Relaxed structures from a DFT study of Cl substituting for Si at the coincidence interface of Si-terminated CoSi2(111) with two sheets of graphene

They can include metastable forms and reference structures, such as a clean host or a free molecule. Learned potentials proposed many of the starting structures, and made any amorphous part.

A periodic cell (ClCo32Si63), relaxed in r2SCAN+rVV10:
96
Lattice="10.6141 0 0 0 10.6141 0 0 0 10.6141" pbc="T T T"
Co 5.333 0.027 0.028
Co 7.929 2.625 0.028
Co 10.597 5.293 0.006
Co 2.663 7.973 0.005
Si 1.324 1.326 1.326
Si 3.842 1.327 1.327
Cl 6.632 1.325 1.321
Si 9.419 1.329 1.327
Si 1.323 3.99 1.327
Si 3.984 3.971 1.308
Si 9.278 3.972 1.34
Si 6.63 4.116 1.328
Si 1.325 6.631 1.324
Si 3.967 6.636 1.329
Si 6.631 6.632 1.323
Si 9.292 6.636 1.328
Si 6.63 9.151 1.328
Si 1.322 9.28 1.327
Si 3.985 9.292 1.34
Si 9.278 9.291 1.309
Co 7.928 0.03 2.622
Co 5.333 2.624 2.622
Co 2.664 5.292 2.646
Co 10.598 7.974 2.647
Co 0.018 2.671 2.669
Co 7.973 5.329 2.668
Co 5.287 7.939 2.669
Co 2.63 10.597 2.669
Si 1.324 1.329 3.988
Si 3.985 1.31 3.97
Si 9.277 1.343 3.968
Si 1.337 3.99 3.988
Si 4.004 3.955 3.954
Si 6.647 3.971 3.97
Si 9.293 3.991 3.991
Si 1.323 6.635 3.97
Si 3.967 6.619 3.988
Si 6.63 6.636 3.99
Si 9.296 6.644 3.987
Si 1.313 9.275 3.987
Si 3.966 9.279 3.992
Si 6.616 9.292 3.969
Si 9.257 9.316 3.955
Si 6.628 1.33 4.115
Co 10.596 0.008 5.291
Co 2.664 2.647 5.293
Co 7.973 2.67 5.325
Co 0.003 5.314 5.313
Co 5.312 5.293 5.292
Co 2.643 7.953 5.313
Co 7.951 7.975 5.292
Co 5.289 10.598 5.325
Si 1.324 1.325 6.63
Si 3.969 1.329 6.633
Si 6.633 1.325 6.631
Si 9.29 1.329 6.635
Si 1.322 3.97 6.634
Si 3.968 3.989 6.618
Si 6.629 3.989 6.634
Si 9.295 3.989 6.643
Si 1.324 6.632 6.63
Si 3.988 6.634 6.633
Si 6.632 6.632 6.631
Si 9.271 6.635 6.635
Si 1.323 9.302 6.634
Si 3.968 9.275 6.642
Si 6.629 9.281 6.634
Si 9.295 9.275 6.619
Co 5.287 2.669 7.939
Co 7.974 10.596 7.939
Co 2.664 0.008 7.972
Co 10.598 2.647 7.972
Co 2.644 5.314 7.952
Co 7.95 5.293 7.973
Co 0.005 7.953 7.951
Co 5.31 7.974 7.972
Si 6.63 1.327 9.15
Si 1.322 1.328 9.279
Si 3.986 1.341 9.292
Si 9.279 1.31 9.291
Si 1.312 3.989 9.274
Si 3.966 3.992 9.277
Si 6.617 3.97 9.291
Si 9.257 3.956 9.314
Si 1.322 6.634 9.3
Si 3.968 6.644 9.274
Si 6.631 6.636 9.279
Si 9.296 6.619 9.274
Si 1.336 9.275 9.274
Si 4.002 9.314 9.313
Si 6.647 9.292 9.291
Si 9.295 9.278 9.276
Co 2.63 2.668 10.597
Co 5.288 5.326 10.597
Co 7.974 7.941 10.597
Co 0.016 10.598 10.598

A periodic cell (C84ClCo36Si71), relaxed in r2SCAN+rVV10 with the first 69 atoms held:
192
Lattice="5.6295 9.7506 0 -11.259 0 0 0 0 20.6422" pbc="T T T"
C -9.938 0.454 15.361
C -2.432 0.453 15.366
C -4.844 0.918 15.366
C -1.091 0.918 15.361
C -7.257 1.382 15.364
C -3.504 1.382 15.369
C -9.669 1.847 15.358
C -5.916 1.847 15.364
C -8.33 2.31 15.364
C -0.823 2.311 15.358
C -3.235 2.775 15.366
C 0.517 2.775 15.361
C -5.648 3.239 15.358
C -1.894 3.239 15.364
C -8.061 3.704 15.366
C -4.308 3.704 15.361
C -6.72 4.168 15.361
C 0.786 4.169 15.366
C -1.627 4.632 15.364
C 2.126 4.632 15.369
C -4.04 5.097 15.358
C -0.287 5.098 15.364
C -6.452 5.561 15.358
C -2.7 5.56 15.364
C -5.112 6.025 15.361
C 2.394 6.025 15.366
C -0.019 6.489 15.358
C 3.735 6.489 15.364
C -2.432 6.954 15.366
C 1.321 6.954 15.361
C -4.844 7.419 15.366
C -1.091 7.419 15.361
C -3.504 7.883 15.369
C 4.002 7.883 15.364
C -5.916 8.348 15.364
C 1.59 8.347 15.358
C -0.823 8.812 15.358
C 2.929 8.811 15.364
C -3.236 9.276 15.366
C 0.517 9.275 15.361
C -1.895 9.74 15.364
C 5.611 9.74 15.358
Si -9.134 0.296 18.769
Si -5.378 0.299 18.769
Si -1.629 0.3 18.769
Si -3.504 3.547 18.769
Si 0.252 3.55 18.769
Si -7.258 3.551 18.769
Si -5.378 6.8 18.769
Si -1.629 6.801 18.769
Si 2.125 6.797 18.769
Co -9.133 2.464 19.424
Co -5.382 2.466 19.424
Co -1.626 2.467 19.424
Co -7.255 5.717 19.424
Co -3.503 5.714 19.424
Co 0.248 5.716 19.424
Co -5.382 8.966 19.424
Co -1.626 8.968 19.424
Co 2.126 8.964 19.424
Si -7.257 1.382 20.189
Si -3.504 1.382 20.186
Si 0.249 1.382 20.189
Si -5.38 4.632 20.189
Si -1.627 4.632 20.189
Si 2.126 4.632 20.186
Si -3.504 7.883 20.186
Si 0.249 7.883 20.189
Si 4.002 7.883 20.189
Si -9.135 2.464 1.067
Si -5.381 2.464 1.067
Si -1.628 2.46 1.064
Si -7.257 5.72 1.069
Si -3.509 5.716 1.063
Si 0.252 5.717 1.063
Si -5.387 8.961 1.07
Si -1.628 8.964 1.067
Si 2.13 8.961 1.069
Co -7.258 1.381 1.839
Co -3.503 1.378 1.841
Co 0.247 1.378 1.843
Co -5.383 4.633 1.843
Co -1.627 4.631 1.824
Co 2.127 4.633 1.841
Co -3.508 7.881 1.841
Co 0.252 7.882 1.843
Co 4.002 7.881 1.858
Si -9.134 0.297 2.577
Si -5.381 0.298 2.576
Si -1.628 0.297 2.595
Si -7.258 3.547 2.576
Si -3.501 3.549 2.561
Si 0.246 3.549 2.561
Si -5.381 6.798 2.595
Si -1.628 6.795 2.561
Si 2.125 6.797 2.595
Si -7.267 1.371 4.129
Si -3.514 1.366 4.14
Si 0.24 1.366 4.142
Si -5.394 4.623 4.141
Si -1.637 4.621 4.112
Si 2.12 4.623 4.139
Si -3.518 7.874 4.14
Si 0.243 7.874 4.141
Si 3.993 7.871 4.169
Co -9.142 0.287 4.881
Co -5.391 0.287 4.88
Co -1.637 0.304 4.907
Co -7.267 3.537 4.88
Co -3.513 3.537 4.851
Co 0.238 3.538 4.851
Co -5.375 6.779 4.906
Co -1.637 6.787 4.851
Co 2.1 6.779 4.905
Si -9.139 2.452 5.634
Si -5.395 2.451 5.635
Si -1.637 8.96 5.635
Si -1.636 2.474 5.667
Si -7.267 5.706 5.656
Si -3.496 5.694 5.667
Si 0.223 5.695 5.667
Si -5.391 8.953 5.657
Si 2.118 8.953 5.656
Si -3.574 3.501 7.093
Si 0.299 3.503 7.093
Si -1.637 6.855 7.093
Si -9.14 0.288 7.183
Si -5.393 0.288 7.182
Si -1.637 0.358 7.212
Si -7.267 3.533 7.182
Si -5.328 6.751 7.212
Si 2.055 6.751 7.211
Co -9.148 2.455 7.933
Co -5.387 2.454 7.934
Co -7.266 5.712 7.933
Co -5.399 8.948 7.935
Co -1.637 8.948 7.934
Co 2.124 8.948 7.934
Co -1.637 2.585 7.98
Co -3.399 5.635 7.979
Co 0.126 5.638 7.98
Si -7.269 1.369 8.616
Si -3.52 1.352 8.571
Si 0.244 1.352 8.572
Si -5.409 4.623 8.571
Si 2.134 4.624 8.57
Si -3.526 7.883 8.572
Si 0.252 7.884 8.573
Si 3.991 7.869 8.555
Cl -1.637 4.62 9.165
C -6.287 0.444 12.007
C -2.534 0.445 12.015
C -8.701 0.909 12.006
C -4.947 0.909 12.012
C -7.36 1.373 12.001
C 0.146 1.373 12.03
C -9.772 1.837 12.023
C -2.266 1.838 12.045
C -4.679 2.302 12.026
C -7.091 2.767 12.006
C -5.752 3.23 12.022
C 1.755 3.23 12.028
C -8.164 3.695 12.011
C -5.483 4.623 12.028
C -7.896 5.088 12.011
C -6.556 5.552 12.013
C 0.95 5.551 12.044
C 2.29 6.016 12.015
C -3.874 6.48 12.043
C -6.287 6.944 12.004
C -4.947 7.409 12.015
C 2.558 7.409 12.004
C 0.146 7.873 12.03
C 3.899 7.873 11.995
C -2.266 8.338 12.028
C 1.487 8.338 12.013
C -4.679 8.802 12.011
C -0.926 8.802 12.024
C -3.339 9.266 12.011
C 4.168 9.267 12.004
C 1.755 9.73 12.011
C 5.508 9.73 12.013
C -0.926 2.302 12.059
C -3.339 2.766 12.055
C -0.658 3.694 12.093
C -3.071 4.159 12.088
C 0.682 4.158 12.057
C -1.73 4.623 12.12
C -4.142 5.087 12.056
C -1.462 6.016 12.091
C -0.122 6.48 12.058
C -2.534 6.944 12.056

A periodic cell (C84ClCo36Si71), relaxed in r2SCAN+rVV10 with the first 69 atoms held:
192
Lattice="5.6295 9.7506 0 -11.259 0 0 0 0 20.6422" pbc="T T T"
C -9.938 0.454 15.361
C -2.432 0.453 15.366
C -4.844 0.918 15.366
C -1.091 0.918 15.361
C -7.257 1.382 15.364
C -3.504 1.382 15.369
C -9.669 1.847 15.358
C -5.916 1.847 15.364
C -8.33 2.31 15.364
C -0.823 2.311 15.358
C -3.235 2.775 15.366
C 0.517 2.775 15.361
C -5.648 3.239 15.358
C -1.894 3.239 15.364
C -8.061 3.704 15.366
C -4.308 3.704 15.361
C -6.72 4.168 15.361
C 0.786 4.169 15.366
C -1.627 4.632 15.364
C 2.126 4.632 15.369
C -4.04 5.097 15.358
C -0.287 5.098 15.364
C -6.452 5.561 15.358
C -2.7 5.56 15.364
C -5.112 6.025 15.361
C 2.394 6.025 15.366
C -0.019 6.489 15.358
C 3.735 6.489 15.364
C -2.432 6.954 15.366
C 1.321 6.954 15.361
C -4.844 7.419 15.366
C -1.091 7.419 15.361
C -3.504 7.883 15.369
C 4.002 7.883 15.364
C -5.916 8.348 15.364
C 1.59 8.347 15.358
C -0.823 8.812 15.358
C 2.929 8.811 15.364
C -3.236 9.276 15.366
C 0.517 9.275 15.361
C -1.895 9.74 15.364
C 5.611 9.74 15.358
Si -9.134 0.296 18.769
Si -5.378 0.299 18.769
Si -1.629 0.3 18.769
Si -3.504 3.547 18.769
Si 0.252 3.55 18.769
Si -7.258 3.551 18.769
Si -5.378 6.8 18.769
Si -1.629 6.801 18.769
Si 2.125 6.797 18.769
Co -9.133 2.464 19.424
Co -5.382 2.466 19.424
Co -1.626 2.467 19.424
Co -7.255 5.717 19.424
Co -3.503 5.714 19.424
Co 0.248 5.716 19.424
Co -5.382 8.966 19.424
Co -1.626 8.968 19.424
Co 2.126 8.964 19.424
Si -7.257 1.382 20.189
Si -3.504 1.382 20.186
Si 0.249 1.382 20.189
Si -5.38 4.632 20.189
Si -1.627 4.632 20.189
Si 2.126 4.632 20.186
Si -3.504 7.883 20.186
Si 0.249 7.883 20.189
Si 4.002 7.883 20.189
Si -9.134 2.464 1.067
Si -5.382 2.46 1.064
Si -1.629 2.464 1.067
Si -7.262 5.717 1.063
Si -3.501 5.717 1.063
Si 0.248 5.72 1.069
Si -5.382 8.964 1.067
Si -1.623 8.961 1.069
Si 2.119 8.961 1.07
Co -7.256 1.378 1.843
Co -3.506 1.378 1.842
Co 0.248 1.381 1.84
Co -5.381 4.631 1.823
Co -1.626 4.634 1.843
Co 2.123 4.633 1.841
Co -3.501 7.882 1.841
Co 3.998 7.881 1.844
Co 0.248 7.881 1.858
Si -9.135 0.297 2.576
Si -5.381 0.297 2.595
Si -1.628 0.298 2.577
Si -7.255 3.549 2.56
Si -3.507 3.549 2.561
Si 0.249 3.547 2.576
Si -5.38 6.795 2.561
Si -1.628 6.798 2.595
Si 2.124 6.797 2.595
Si -7.267 1.366 4.141
Si -3.513 1.367 4.141
Si 0.239 1.371 4.13
Si -5.39 4.622 4.112
Si -1.634 4.624 4.14
Si 2.111 4.623 4.14
Si -3.511 7.874 4.139
Si 3.988 7.874 4.141
Si 0.239 7.871 4.169
Co -9.144 0.288 4.881
Co -5.39 0.305 4.907
Co -1.637 0.288 4.881
Co -7.267 3.538 4.85
Co -3.515 3.538 4.851
Co 0.238 3.538 4.88
Co -5.391 6.788 4.851
Co -1.654 6.779 4.906
Co 2.131 6.779 4.906
Si -9.149 2.452 5.635
Si -1.633 2.452 5.635
Si -5.39 8.96 5.636
Si -5.39 2.475 5.667
Si -7.25 5.695 5.666
Si -3.531 5.696 5.667
Si 0.239 5.707 5.656
Si -1.635 8.954 5.657
Si 2.114 8.953 5.658
Si -7.327 3.501 7.093
Si -3.454 3.504 7.093
Si -5.391 6.856 7.092
Si -9.146 0.288 7.183
Si -1.635 0.288 7.184
Si -5.391 0.36 7.212
Si 0.238 3.534 7.182
Si -1.7 6.751 7.211
Si 2.179 6.751 7.212
Co -9.141 2.455 7.934
Co -1.643 2.455 7.933
Co 0.239 5.713 7.934
Co -5.391 8.948 7.934
Co -1.629 8.949 7.935
Co 2.106 8.948 7.935
Co -5.39 2.586 7.98
Co -7.153 5.635 7.978
Co -3.629 5.638 7.98
Si 0.238 7.87 8.548
Si -7.273 1.353 8.579
Si -3.51 1.352 8.572
Si 0.237 1.37 8.609
Si -1.621 4.625 8.578
Si 2.097 4.624 8.571
Si -3.501 7.885 8.573
Si 3.978 7.883 8.579
Cl -5.391 4.622 9.165
C -6.204 0.423 12.016
C -2.451 0.424 12.011
C -8.617 0.888 12.011
C -4.864 0.888 12.023
C -7.276 1.352 12.02
C 0.23 1.352 12.012
C -9.689 1.817 12.015
C -2.183 1.817 12.019
C -0.843 2.281 12.016
C -3.256 2.745 12.043
C 1.839 3.209 12.019
C -8.08 3.674 12.043
C -0.574 3.673 12.011
C 0.766 4.138 12.011
C -1.647 4.602 12.02
C 1.034 5.531 12.012
C -1.378 5.996 12.017
C 2.374 5.995 12.023
C -0.038 6.459 12.01
C -2.451 6.924 12.024
C -4.864 7.388 12.043
C 2.642 7.388 12.016
C 0.23 7.852 12.008
C 3.983 7.852 12.02
C -2.183 8.317 12.013
C 1.57 8.317 12.009
C -4.596 8.781 12.02
C -0.843 8.781 12.01
C -3.256 9.245 12.011
C 4.251 9.246 12.011
C 1.838 9.71 12.012
C 5.591 9.709 12.016
C -4.596 2.281 12.053
C -7.008 2.746 12.052
C -5.668 3.21 12.089
C -2.988 4.138 12.052
C -5.4 4.602 12.12
C -7.812 5.067 12.053
C -4.06 5.066 12.09
C -6.472 5.531 12.09
C -3.791 6.459 12.054
C -6.204 6.923 12.052

A periodic cell (C84ClCo36Si71), relaxed in r2SCAN+rVV10 with the first 69 atoms held:
192
Lattice="5.6295 9.7506 0 -11.259 0 0 0 0 20.6422" pbc="T T T"
C -9.938 0.454 15.361
C -2.432 0.453 15.366
C -4.844 0.918 15.366
C -1.091 0.918 15.361
C -7.257 1.382 15.364
C -3.504 1.382 15.369
C -9.669 1.847 15.358
C -5.916 1.847 15.364
C -8.33 2.31 15.364
C -0.823 2.311 15.358
C -3.235 2.775 15.366
C 0.517 2.775 15.361
C -5.648 3.239 15.358
C -1.894 3.239 15.364
C -8.061 3.704 15.366
C -4.308 3.704 15.361
C -6.72 4.168 15.361
C 0.786 4.169 15.366
C -1.627 4.632 15.364
C 2.126 4.632 15.369
C -4.04 5.097 15.358
C -0.287 5.098 15.364
C -6.452 5.561 15.358
C -2.7 5.56 15.364
C -5.112 6.025 15.361
C 2.394 6.025 15.366
C -0.019 6.489 15.358
C 3.735 6.489 15.364
C -2.432 6.954 15.366
C 1.321 6.954 15.361
C -4.844 7.419 15.366
C -1.091 7.419 15.361
C -3.504 7.883 15.369
C 4.002 7.883 15.364
C -5.916 8.348 15.364
C 1.59 8.347 15.358
C -0.823 8.812 15.358
C 2.929 8.811 15.364
C -3.236 9.276 15.366
C 0.517 9.275 15.361
C -1.895 9.74 15.364
C 5.611 9.74 15.358
Si -9.134 0.296 18.769
Si -5.378 0.299 18.769
Si -1.629 0.3 18.769
Si -3.504 3.547 18.769
Si 0.252 3.55 18.769
Si -7.258 3.551 18.769
Si -5.378 6.8 18.769
Si -1.629 6.801 18.769
Si 2.125 6.797 18.769
Co -9.133 2.464 19.424
Co -5.382 2.466 19.424
Co -1.626 2.467 19.424
Co -7.255 5.717 19.424
Co -3.503 5.714 19.424
Co 0.248 5.716 19.424
Co -5.382 8.966 19.424
Co -1.626 8.968 19.424
Co 2.126 8.964 19.424
Si -7.257 1.382 20.189
Si -3.504 1.382 20.186
Si 0.249 1.382 20.189
Si -5.38 4.632 20.189
Si -1.627 4.632 20.189
Si 2.126 4.632 20.186
Si -3.504 7.883 20.186
Si 0.249 7.883 20.189
Si 4.002 7.883 20.189
Si -9.134 2.463 1.067
Si -5.376 2.46 1.07
Si -1.633 2.46 1.07
Si -7.257 5.714 1.067
Si -3.504 5.709 1.064
Si 0.248 5.714 1.067
Si -5.386 8.966 1.064
Si -1.623 8.967 1.064
Si 2.125 8.969 1.069
Co -7.254 1.381 1.843
Co 0.246 1.38 1.844
Co -5.379 4.627 1.844
Co -1.629 4.627 1.844
Co 2.126 4.63 1.838
Co -3.504 7.881 1.822
Co 0.251 7.883 1.843
Co 4 7.883 1.844
Co -3.504 1.38 1.857
Si -9.133 0.294 2.561
Si -5.38 0.297 2.596
Si -1.628 0.297 2.596
Si -7.257 3.547 2.576
Si -3.504 3.546 2.596
Si 0.25 3.547 2.577
Si -5.377 6.799 2.56
Si -1.63 6.799 2.561
Si 2.126 6.796 2.576
Si -7.262 1.372 4.141
Si 0.236 1.372 4.142
Si -5.389 4.614 4.142
Si -1.636 4.615 4.143
Si 2.117 4.62 4.129
Si -3.512 7.87 4.112
Si 0.244 7.872 4.141
Si 3.989 7.872 4.142
Si -3.513 1.369 4.169
Co -9.142 0.286 4.851
Co -5.405 0.277 4.907
Co -1.621 0.277 4.908
Co -7.266 3.536 4.881
Co 0.241 3.536 4.882
Co -3.512 3.553 4.908
Co -5.389 6.786 4.85
Co -1.637 6.787 4.851
Co 2.116 6.786 4.88
Si -9.142 2.458 5.636
Si -7.27 5.7 5.635
Si 0.245 5.701 5.635
Si -5.387 2.452 5.659
Si -1.637 2.451 5.659
Si -3.512 5.723 5.668
Si -5.371 8.943 5.668
Si -1.653 8.943 5.668
Si 2.116 8.955 5.658
Si -9.142 0.351 7.094
Si -5.448 6.751 7.094
Si -1.578 6.752 7.094
Si -5.453 0.249 7.213
Si -1.572 0.247 7.214
Si -7.268 3.535 7.183
Si 0.243 3.537 7.184
Si -3.512 3.608 7.214
Si 2.117 6.782 7.183
Co -9.143 2.445 7.934
Co -5.381 2.447 7.937
Co -1.644 2.445 7.936
Co -7.262 5.702 7.933
Co 0.236 5.704 7.933
Co 2.117 8.961 7.936
Co -3.513 5.835 7.981
Co -5.272 8.883 7.981
Co -1.752 8.884 7.982
Si -3.514 1.367 8.547
Si -7.253 1.382 8.58
Si 0.228 1.38 8.575
Si -5.394 4.602 8.574
Si -1.631 4.6 8.579
Si 2.115 4.618 8.608
Si 0.257 7.873 8.573
Si 3.975 7.871 8.578
Cl -3.512 7.867 9.178
C -6.187 0.396 12.021
C -2.435 0.396 12.007
C -8.601 0.861 12.041
C -4.847 0.86 12.007
C -7.26 1.325 12.021
C 0.246 1.325 12.029
C -9.672 1.789 12.031
C -2.166 1.79 12.008
C -4.58 2.253 12.008
C -0.826 2.254 12.015
C -6.991 2.719 12.014
C -3.239 2.718 12.007
C -9.404 3.182 12.017
C -5.652 3.182 12.016
C -8.064 3.647 12.014
C -0.558 3.646 12.012
C -2.971 4.111 12.019
C 0.782 4.11 12.014
C -5.384 4.575 12.027
C -1.63 4.575 12.018
C -7.796 5.04 12.016
C -4.043 5.04 12.037
C -6.456 5.504 12.029
C 1.05 5.504 12.016
C -1.362 5.969 12.038
C 2.39 5.968 12.014
C -0.022 6.432 12.029
C -6.187 6.896 12.039
C 2.658 7.361 12.012
C 0.246 7.825 12.028
C 3.999 7.825 12.02
C 1.587 8.29 12.015
C -0.827 8.754 12.04
C 4.267 9.219 12.021
C -5.651 9.682 12.041
C 1.855 9.682 12.007
C -3.775 6.432 12.067
C -2.434 6.896 12.067
C -4.848 7.361 12.068
C -2.166 8.29 12.069
C -4.58 8.754 12.07
C -3.239 9.219 12.071

A periodic cell (C84ClCo36Si71), relaxed in r2SCAN+rVV10 with the first 69 atoms held:
192
Lattice="5.6295 9.7506 0 -11.259 0 0 0 0 20.6422" pbc="T T T"
C -9.938 0.454 15.361
C -2.432 0.453 15.366
C -4.844 0.918 15.366
C -1.091 0.918 15.361
C -7.257 1.382 15.364
C -3.504 1.382 15.369
C -9.669 1.847 15.358
C -5.916 1.847 15.364
C -8.33 2.31 15.364
C -0.823 2.311 15.358
C -3.235 2.775 15.366
C 0.517 2.775 15.361
C -5.648 3.239 15.358
C -1.894 3.239 15.364
C -8.061 3.704 15.366
C -4.308 3.704 15.361
C -6.72 4.168 15.361
C 0.786 4.169 15.366
C -1.627 4.632 15.364
C 2.126 4.632 15.369
C -4.04 5.097 15.358
C -0.287 5.098 15.364
C -6.452 5.561 15.358
C -2.7 5.56 15.364
C -5.112 6.025 15.361
C 2.394 6.025 15.366
C -0.019 6.489 15.358
C 3.735 6.489 15.364
C -2.432 6.954 15.366
C 1.321 6.954 15.361
C -4.844 7.419 15.366
C -1.091 7.419 15.361
C -3.504 7.883 15.369
C 4.002 7.883 15.364
C -5.916 8.348 15.364
C 1.59 8.347 15.358
C -0.823 8.812 15.358
C 2.929 8.811 15.364
C -3.236 9.276 15.366
C 0.517 9.275 15.361
C -1.895 9.74 15.364
C 5.611 9.74 15.358
Si -9.134 0.296 18.769
Si -5.378 0.299 18.769
Si -1.629 0.3 18.769
Si -3.504 3.547 18.769
Si 0.252 3.55 18.769
Si -7.258 3.551 18.769
Si -5.378 6.8 18.769
Si -1.629 6.801 18.769
Si 2.125 6.797 18.769
Co -9.133 2.464 19.424
Co -5.382 2.466 19.424
Co -1.626 2.467 19.424
Co -7.255 5.717 19.424
Co -3.503 5.714 19.424
Co 0.248 5.716 19.424
Co -5.382 8.966 19.424
Co -1.626 8.968 19.424
Co 2.126 8.964 19.424
Si -7.257 1.382 20.189
Si -3.504 1.382 20.186
Si 0.249 1.382 20.189
Si -5.38 4.632 20.189
Si -1.627 4.632 20.189
Si 2.126 4.632 20.186
Si -3.504 7.883 20.186
Si 0.249 7.883 20.189
Si 4.002 7.883 20.189
Si -9.135 2.461 1.063
Si -5.374 2.468 1.069
Si -1.636 2.468 1.07
Si -7.246 5.706 1.068
Si -3.505 5.703 1.07
Si 0.235 5.706 1.068
Si -5.38 8.964 1.062
Si -1.63 8.964 1.063
Si 2.124 8.977 1.068
Co -7.256 1.381 1.837
Co 0.246 1.38 1.838
Co 2.124 4.627 1.831
Co -3.505 7.877 1.836
Co 0.246 7.881 1.834
Co 4.003 7.881 1.833
Co -3.505 1.393 1.865
Co -5.37 4.622 1.868
Co -1.641 4.622 1.87
Si -9.135 0.295 2.568
Si -5.383 0.296 2.574
Si -1.627 0.296 2.574
Si -7.26 3.545 2.574
Si 0.249 3.545 2.574
Si -5.38 6.798 2.573
Si -1.63 6.798 2.574
Si 2.124 6.796 2.553
Si -3.507 3.544 2.676
Si -7.277 1.362 4.13
Si 0.251 1.362 4.13
Si 2.116 4.623 4.129
Si -3.514 7.881 4.129
Si 0.243 7.867 4.131
Si 3.988 7.866 4.13
Si -3.513 1.375 4.161
Si -5.385 4.615 4.163
Si -1.641 4.616 4.164
Co 2.115 6.784 4.839
Co -9.143 0.285 4.87
Co -5.395 0.27 4.875
Co -1.633 0.269 4.875
Co -7.283 3.538 4.875
Co 0.255 3.538 4.876
Co -5.402 6.796 4.874
Co -1.626 6.796 4.876
Co -3.513 3.534 5.001
Si -5.487 2.396 5.606
Si -1.54 2.394 5.606
Si -7.275 5.705 5.645
Si 0.247 5.705 5.646
Si -3.514 5.813 5.605
Si 2.115 8.941 5.644
Si -9.144 2.443 5.655
Si -5.384 8.955 5.654
Si -1.644 8.955 5.654
Si 2.116 6.782 7.123
Si -9.142 0.283 7.166
Si -5.374 0.291 7.185
Si -1.652 0.289 7.185
Si -7.252 3.542 7.186
Cl -3.51 3.533 7.217
Si 0.224 3.543 7.186
Si -5.391 6.765 7.185
Si -1.636 6.765 7.186
Co -9.144 2.452 7.932
Co -7.304 5.72 7.937
Co 0.275 5.72 7.938
Co -5.392 8.947 7.931
Co -1.635 8.947 7.931
Co 2.115 8.904 7.936
Co -5.336 2.481 7.953
Co -1.689 2.477 7.953
Co -3.514 5.637 7.952
Si -7.231 1.386 8.561
Si 0.204 1.385 8.556
Si 2.115 4.607 8.581
Si -3.514 7.824 8.555
Si 0.231 7.87 8.582
Si 3.999 7.87 8.587
Si -3.514 1.19 8.752
Si -5.54 4.702 8.753
Si -1.489 4.702 8.762
C -3.78 0.005 12.017
C -0.028 0.005 12.008
C -6.193 0.469 12.008
C -2.44 0.47 12.014
C -8.607 0.934 12.001
C -4.853 0.934 12.017
C -7.266 1.398 12.002
C 0.241 1.398 12.009
C -9.678 1.862 12.007
C -2.172 1.863 12.019
C -4.585 2.327 12.025
C -0.832 2.327 12.015
C -6.997 2.792 12.013
C -3.245 2.791 12.025
C -5.657 3.254 12.027
C 1.849 3.255 12.009
C -8.07 3.72 12.013
C -0.563 3.719 12.012
C -2.978 4.184 12.024
C 0.777 4.184 12.011
C -5.389 4.648 12.028
C -1.636 4.648 12.013
C -7.802 5.113 12.018
C -4.048 5.113 12.027
C -6.462 5.577 12.023
C 1.044 5.577 12.013
C -1.367 6.042 12.012
C 2.385 6.041 12.011
C -3.78 6.505 12.015
C -0.027 6.505 12.015
C -6.193 6.969 12.011
C -2.44 6.97 12.009
C -4.853 7.434 12.009
C 2.652 7.434 12.008
C 0.241 7.899 12.013
C 3.993 7.898 12.003
C -2.172 8.364 12.006
C 1.581 8.363 12.015
C -4.585 8.827 12.004
C -0.833 8.827 12.01
C -3.245 9.292 12.001
C 4.262 9.292 12.006
